Relaxed surfaces of NiTa3S6 (P6322)

Miller indices refer to the conventional cell with roughly a = 5.8 Å, c = 12.0 Å. A slab's termination, or an adsorbate's site, needn't be the most stable one. Unless it was free, the lattice is the bulk crystal's, which may come from another functional.

A (0001) slab (4 Ni, 24 S and 12 Ta atoms, net moment 1.1 μB), relaxed in RPBE:
40
Lattice="5.8195 0 0 0 10.0797 0 0 0 27.1574" pbc="T T F"
Ni 0.019 6.722 7.976
S 3.88 0.014 8.949
S 3.865 3.351 8.948
S 3.853 6.712 8.925
S 0.964 1.674 8.971
S 0.993 5.005 8.956
S 0.988 8.44 8.955
Ta 5.786 0.004 10.541
Ta 2.916 1.68 10.541
Ta 5.783 3.352 10.503
Ta 2.943 5.038 10.537
Ta 2.946 8.403 10.5
Ta 5.811 6.72 10.607
S 3.87 0.006 12.115
S 0.967 1.685 12.092
S 3.868 3.357 12.115
S 0.983 5.026 12.09
S 3.873 6.714 12.116
S 0.985 8.41 12.09
Ni 0.013 3.361 13.573
Ni 2.897 8.401 13.585
S 4.856 1.674 15.042
S 4.86 5.045 15.043
S 4.862 8.397 15.042
S 1.925 3.37 15.068
S 1.943 6.725 15.065
S 1.927 10.066 15.067
Ta 2.918 1.68 16.551
Ta 2.943 5.044 16.617
Ta 5.813 6.719 16.616
Ta 5.786 10.078 16.62
Ta 5.783 3.363 16.657
Ta 2.946 8.392 16.655
S 4.876 1.672 18.233
S 1.922 3.4 18.202
S 4.849 5.054 18.208
S 1.946 6.714 18.186
S 4.864 8.391 18.21
S 1.916 10.045 18.201
Ni 2.891 1.682 19.182

A (0001) slab with H added as an adsorbate (1 H, 8 Ni, 48 S and 24 Ta atoms, net moment 3 μB), relaxed in RPBE with the first 42 atoms held:
81
Lattice="5.8195 10.0797 0 -5.8195 10.0797 0 0 0 27.1574" pbc="T T F"
Ni 0.019 6.722 6.726
Ni 0.019 16.802 6.726
S 0.964 1.674 7.721
S 0.993 5.005 7.706
S -1.967 6.712 7.675
S 3.853 6.712 7.675
S -4.832 8.44 7.705
S 0.988 8.44 7.705
S -1.939 10.094 7.699
S 3.88 10.094 7.699
S 0.964 11.754 7.721
S -1.954 13.43 7.698
S 3.865 13.43 7.698
S 0.993 15.085 7.706
Ta -2.874 8.403 9.25
Ta 2.946 8.403 9.25
Ta -0.036 3.352 9.253
Ta -2.877 5.038 9.287
Ta -0.034 10.083 9.291
Ta 5.786 10.083 9.291
Ta -2.903 11.759 9.291
Ta 2.916 11.759 9.291
Ta -0.036 13.432 9.253
Ta -2.877 15.117 9.287
Ta -0.008 6.72 9.357
Ta -0.008 16.8 9.357
S 0.967 1.685 10.842
S 0.983 5.026 10.84
S -4.834 8.41 10.84
S 0.985 8.41 10.84
S 0.967 11.765 10.842
S 0.983 15.105 10.84
S -1.946 6.714 10.866
S 3.873 6.714 10.866
S -1.95 10.085 10.865
S 3.87 10.085 10.865
S -1.952 13.437 10.865
S 3.868 13.437 10.865
Ni 0.013 3.361 12.323
Ni -2.923 8.401 12.335
Ni 2.897 8.401 12.335
Ni 0.013 13.44 12.323
S -0.96 1.678 13.804
S 1.919 3.374 13.814
S -0.963 5.046 13.793
S 1.945 6.737 13.815
S -0.951 8.401 13.796
S -3.891 10.057 13.815
S 1.926 10.071 13.823
S -0.97 11.752 13.796
S 1.92 13.446 13.824
S -0.953 15.122 13.8
S 1.942 16.794 13.811
S -0.958 18.481 13.795
Ta -2.9 11.761 15.301
Ta 2.915 11.762 15.31
Ta -0.036 3.375 15.416
Ta -2.876 5.037 15.37
Ta -0.003 6.71 15.372
Ta -2.874 8.381 15.396
Ta 2.948 8.402 15.41
Ta -0.037 10.083 15.378
Ta 5.786 10.068 15.38
Ta -0.044 13.437 15.414
Ta -2.876 15.137 15.362
Ta -0.004 16.81 15.371
S 1.947 3.402 16.931
S -3.874 6.709 16.935
S 1.947 6.722 16.938
S -3.88 10.048 16.929
S -0.936 1.676 16.987
S -0.971 5.056 16.968
S -0.957 8.386 16.956
S 1.909 10.05 16.961
S -1.003 11.752 16.997
S 1.913 13.478 16.959
S -0.971 15.139 16.956
S -0.956 18.474 16.971
Ni 2.898 11.764 17.941
Ni -3.062 11.764 18.034
H -4.265 11.769 18.886

A (0001) slab with H added as an adsorbate (1 H, 8 Ni, 48 S and 24 Ta atoms, net moment 2.5 μB), relaxed in RPBE with the first 42 atoms held:
81
Lattice="5.8195 10.0797 0 -5.8195 10.0797 0 0 0 27.1574" pbc="T T F"
Ni 0.019 6.722 6.726
Ni 0.019 16.802 6.726
S 0.964 1.674 7.721
S 0.993 5.005 7.706
S -1.967 6.712 7.675
S 3.853 6.712 7.675
S -4.832 8.44 7.705
S 0.988 8.44 7.705
S -1.939 10.094 7.699
S 3.88 10.094 7.699
S 0.964 11.754 7.721
S -1.954 13.43 7.698
S 3.865 13.43 7.698
S 0.993 15.085 7.706
Ta -2.874 8.403 9.25
Ta 2.946 8.403 9.25
Ta -0.036 3.352 9.253
Ta -2.877 5.038 9.287
Ta -0.034 10.083 9.291
Ta 5.786 10.083 9.291
Ta -2.903 11.759 9.291
Ta 2.916 11.759 9.291
Ta -0.036 13.432 9.253
Ta -2.877 15.117 9.287
Ta -0.008 6.72 9.357
Ta -0.008 16.8 9.357
S 0.967 1.685 10.842
S 0.983 5.026 10.84
S -4.834 8.41 10.84
S 0.985 8.41 10.84
S 0.967 11.765 10.842
S 0.983 15.105 10.84
S -1.946 6.714 10.866
S 3.873 6.714 10.866
S -1.95 10.085 10.865
S 3.87 10.085 10.865
S -1.952 13.437 10.865
S 3.868 13.437 10.865
Ni 0.013 3.361 12.323
Ni -2.923 8.401 12.335
Ni 2.897 8.401 12.335
Ni 0.013 13.44 12.323
S -0.959 1.685 13.79
S 1.926 3.357 13.806
S -0.973 5.04 13.787
S -3.884 6.726 13.808
S -0.966 8.409 13.782
S -3.887 10.07 13.825
S 1.918 10.091 13.795
S -0.959 11.749 13.789
S 1.926 13.454 13.824
S -0.95 15.126 13.781
S -0.937 18.483 13.777
S 1.944 6.733 13.911
Ta -2.888 11.772 15.305
Ta 2.928 11.756 15.302
Ta -0.025 3.371 15.405
Ta -2.882 5.064 15.37
Ta -0.099 6.725 15.361
Ta -2.879 8.383 15.405
Ta 2.993 8.487 15.382
Ta -0.025 10.077 15.369
Ta 5.781 10.089 15.37
Ta -0.04 13.438 15.406
Ta -2.829 15.044 15.357
Ta -0.006 16.801 15.362
S 1.95 6.72 16.818
S -3.901 10.049 16.943
S 1.925 13.484 16.944
S 1.932 16.799 16.943
S -0.933 1.685 16.987
S 1.927 3.393 16.97
S -0.981 5.05 16.97
S -0.969 8.404 16.97
S 1.92 10.059 16.963
S -0.931 11.748 16.988
S -0.957 15.132 16.967
S -0.946 18.478 16.963
Ni -2.917 11.754 17.929
Ni 2.903 11.775 17.927
H 1.971 6.729 18.18

A (0001) slab with H added as an adsorbate (1 H, 8 Ni, 48 S and 24 Ta atoms, net moment 2.9 μB), relaxed in RPBE with the first 42 atoms held:
81
Lattice="5.8195 10.0797 0 -5.8195 10.0797 0 0 0 27.1574" pbc="T T F"
Ni 0.019 6.722 6.726
Ni 0.019 16.802 6.726
S 0.964 1.674 7.721
S 0.993 5.005 7.706
S -1.967 6.712 7.675
S 3.853 6.712 7.675
S -4.832 8.44 7.705
S 0.988 8.44 7.705
S -1.939 10.094 7.699
S 3.88 10.094 7.699
S 0.964 11.754 7.721
S -1.954 13.43 7.698
S 3.865 13.43 7.698
S 0.993 15.085 7.706
Ta -2.874 8.403 9.25
Ta 2.946 8.403 9.25
Ta -0.036 3.352 9.253
Ta -2.877 5.038 9.287
Ta -0.034 10.083 9.291
Ta 5.786 10.083 9.291
Ta -2.903 11.759 9.291
Ta 2.916 11.759 9.291
Ta -0.036 13.432 9.253
Ta -2.877 15.117 9.287
Ta -0.008 6.72 9.357
Ta -0.008 16.8 9.357
S 0.967 1.685 10.842
S 0.983 5.026 10.84
S -4.834 8.41 10.84
S 0.985 8.41 10.84
S 0.967 11.765 10.842
S 0.983 15.105 10.84
S -1.946 6.714 10.866
S 3.873 6.714 10.866
S -1.95 10.085 10.865
S 3.87 10.085 10.865
S -1.952 13.437 10.865
S 3.868 13.437 10.865
Ni 0.013 3.361 12.323
Ni -2.923 8.401 12.335
Ni 2.897 8.401 12.335
Ni 0.013 13.44 12.323
S -0.963 1.678 13.794
S 1.932 3.361 13.822
S -0.953 5.044 13.796
S -3.872 6.723 13.817
S 1.94 6.719 13.819
S -0.959 8.395 13.806
S -3.891 10.058 13.814
S 1.924 10.061 13.821
S -0.958 11.755 13.786
S 1.936 13.455 13.814
S -0.964 15.128 13.793
S -0.966 18.472 13.789
Ta -2.896 11.756 15.3
Ta 2.909 11.756 15.304
Ta -0.027 3.359 15.408
Ta -2.865 5.042 15.369
Ta -0.002 6.709 15.378
Ta -2.878 8.387 15.413
Ta 2.941 8.385 15.408
Ta -0.03 10.085 15.382
Ta 5.775 10.07 15.365
Ta -0.027 13.446 15.397
Ta -2.875 15.114 15.369
Ta -0.001 16.805 15.37
S -3.872 6.71 16.942
S 1.95 6.701 16.944
S -3.92 10.063 16.931
S 1.928 13.481 16.949
S -0.948 1.667 16.974
S -0.961 5.041 16.967
S -0.96 8.394 16.964
S 1.917 10.041 16.96
S -0.946 11.774 16.969
S -3.868 13.432 16.967
S -0.962 15.133 16.953
S -0.961 18.465 16.961
Ni 2.891 11.762 17.936
Ni -2.872 11.653 18.027
H -2.282 10.602 18.872

A (0001) slab with H added as an adsorbate (1 H, 8 Ni, 48 S and 24 Ta atoms, net moment 2.4 μB), relaxed in RPBE with the first 42 atoms held:
81
Lattice="5.8195 10.0797 0 -5.8195 10.0797 0 0 0 27.1574" pbc="T T F"
Ni 0.019 6.722 6.726
Ni 0.019 16.802 6.726
S 0.964 1.674 7.721
S 0.993 5.005 7.706
S -1.967 6.712 7.675
S 3.853 6.712 7.675
S -4.832 8.44 7.705
S 0.988 8.44 7.705
S -1.939 10.094 7.699
S 3.88 10.094 7.699
S 0.964 11.754 7.721
S -1.954 13.43 7.698
S 3.865 13.43 7.698
S 0.993 15.085 7.706
Ta -2.874 8.403 9.25
Ta 2.946 8.403 9.25
Ta -0.036 3.352 9.253
Ta -2.877 5.038 9.287
Ta -0.034 10.083 9.291
Ta 5.786 10.083 9.291
Ta -2.903 11.759 9.291
Ta 2.916 11.759 9.291
Ta -0.036 13.432 9.253
Ta -2.877 15.117 9.287
Ta -0.008 6.72 9.357
Ta -0.008 16.8 9.357
S 0.967 1.685 10.842
S 0.983 5.026 10.84
S -4.834 8.41 10.84
S 0.985 8.41 10.84
S 0.967 11.765 10.842
S 0.983 15.105 10.84
S -1.946 6.714 10.866
S 3.873 6.714 10.866
S -1.95 10.085 10.865
S 3.87 10.085 10.865
S -1.952 13.437 10.865
S 3.868 13.437 10.865
Ni 0.013 3.361 12.323
Ni -2.923 8.401 12.335
Ni 2.897 8.401 12.335
Ni 0.013 13.44 12.323
S 1.947 3.404 13.8
S -0.957 5.033 13.807
S 1.944 6.734 13.818
S -0.956 8.391 13.8
S -3.87 10.032 13.816
S 1.921 10.07 13.822
S -0.977 11.752 13.792
S 4.82 11.755 13.783
S 1.922 13.447 13.826
S -0.96 15.134 13.794
S 1.942 16.793 13.817
S -0.953 18.49 13.802
Ta -2.921 11.771 15.314
Ta 2.903 11.758 15.322
H 0.961 1.673 15.418
Ta -0.018 3.351 15.42
Ta -2.878 5.04 15.374
Ta -0.003 6.713 15.372
Ta -2.873 8.373 15.413
Ta 2.945 8.402 15.409
Ta -0.038 10.075 15.372
Ta 5.792 10.09 15.39
Ta -0.046 13.445 15.405
Ta -2.874 15.14 15.372
Ta -0.003 16.805 15.37
S 1.948 6.724 16.941
S 1.944 16.785 16.944
S 1.941 3.447 16.998
S -0.966 5.043 16.963
S -0.954 8.387 16.963
S -3.886 10.004 17.002
S 1.901 10.044 16.959
S -0.962 11.754 16.973
S 4.835 11.755 17.026
S 1.905 13.48 16.956
S -0.969 15.14 16.959
S -0.953 18.479 16.965
Ni -2.958 11.764 17.922
Ni 2.847 11.764 17.955

A (0001) slab with OH added as an adsorbate (1 H, 8 Ni, 1 O, 48 S and 24 Ta atoms, net moment 1.3 μB), relaxed in RPBE with the first 42 atoms held:
82
Lattice="5.8195 10.0797 0 -5.8195 10.0797 0 0 0 27.1574" pbc="T T F"
Ni 0.019 6.722 6.726
Ni 0.019 16.802 6.726
S 0.964 1.674 7.721
S 0.993 5.005 7.706
S -1.967 6.712 7.675
S 3.853 6.712 7.675
S -4.832 8.44 7.705
S 0.988 8.44 7.705
S -1.939 10.094 7.699
S 3.88 10.094 7.699
S 0.964 11.754 7.721
S -1.954 13.43 7.698
S 3.865 13.43 7.698
S 0.993 15.085 7.706
Ta -2.874 8.403 9.25
Ta 2.946 8.403 9.25
Ta -0.036 3.352 9.253
Ta -2.877 5.038 9.287
Ta -0.034 10.083 9.291
Ta 5.786 10.083 9.291
Ta -2.903 11.759 9.291
Ta 2.916 11.759 9.291
Ta -0.036 13.432 9.253
Ta -2.877 15.117 9.287
Ta -0.008 6.72 9.357
Ta -0.008 16.8 9.357
S 0.967 1.685 10.842
S 0.983 5.026 10.84
S -4.834 8.41 10.84
S 0.985 8.41 10.84
S 0.967 11.765 10.842
S 0.983 15.105 10.84
S -1.946 6.714 10.866
S 3.873 6.714 10.866
S -1.95 10.085 10.865
S 3.87 10.085 10.865
S -1.952 13.437 10.865
S 3.868 13.437 10.865
Ni 0.013 3.361 12.323
Ni -2.923 8.401 12.335
Ni 2.897 8.401 12.335
Ni 0.013 13.44 12.323
S -0.961 1.674 13.8
S 1.928 3.362 13.818
S -0.964 5.044 13.791
S -3.875 6.725 13.817
S 1.947 6.727 13.817
S -0.959 8.396 13.802
S -3.885 10.076 13.822
S 1.927 10.064 13.822
S -0.978 11.752 13.795
S 1.92 13.451 13.821
S -0.958 15.12 13.803
S -0.956 18.479 13.794
Ta -2.9 11.759 15.348
Ta 2.91 11.763 15.306
Ta -0.033 3.371 15.408
Ta -2.876 5.04 15.37
Ta 0 6.706 15.372
Ta -2.881 8.397 15.406
Ta 2.951 8.393 15.41
Ta -0.034 10.086 15.374
Ta 5.794 10.073 15.376
Ta -0.041 13.431 15.414
Ta -2.883 15.123 15.37
Ta -0.003 16.809 15.374
S 1.932 3.383 16.941
S -3.873 6.715 16.939
S 1.947 6.715 16.942
S -0.945 1.675 16.978
S -0.971 5.054 16.965
S -0.954 8.386 16.954
S 1.915 10.045 16.957
S -3.89 10.063 16.957
S -0.966 11.745 16.988
S 1.918 13.48 16.959
S -0.971 15.132 16.957
S -0.952 18.473 16.969
Ni 2.891 11.762 17.943
Ni -2.94 11.772 18.182
O -3.097 12.096 19.939
H -3.527 12.924 20.21
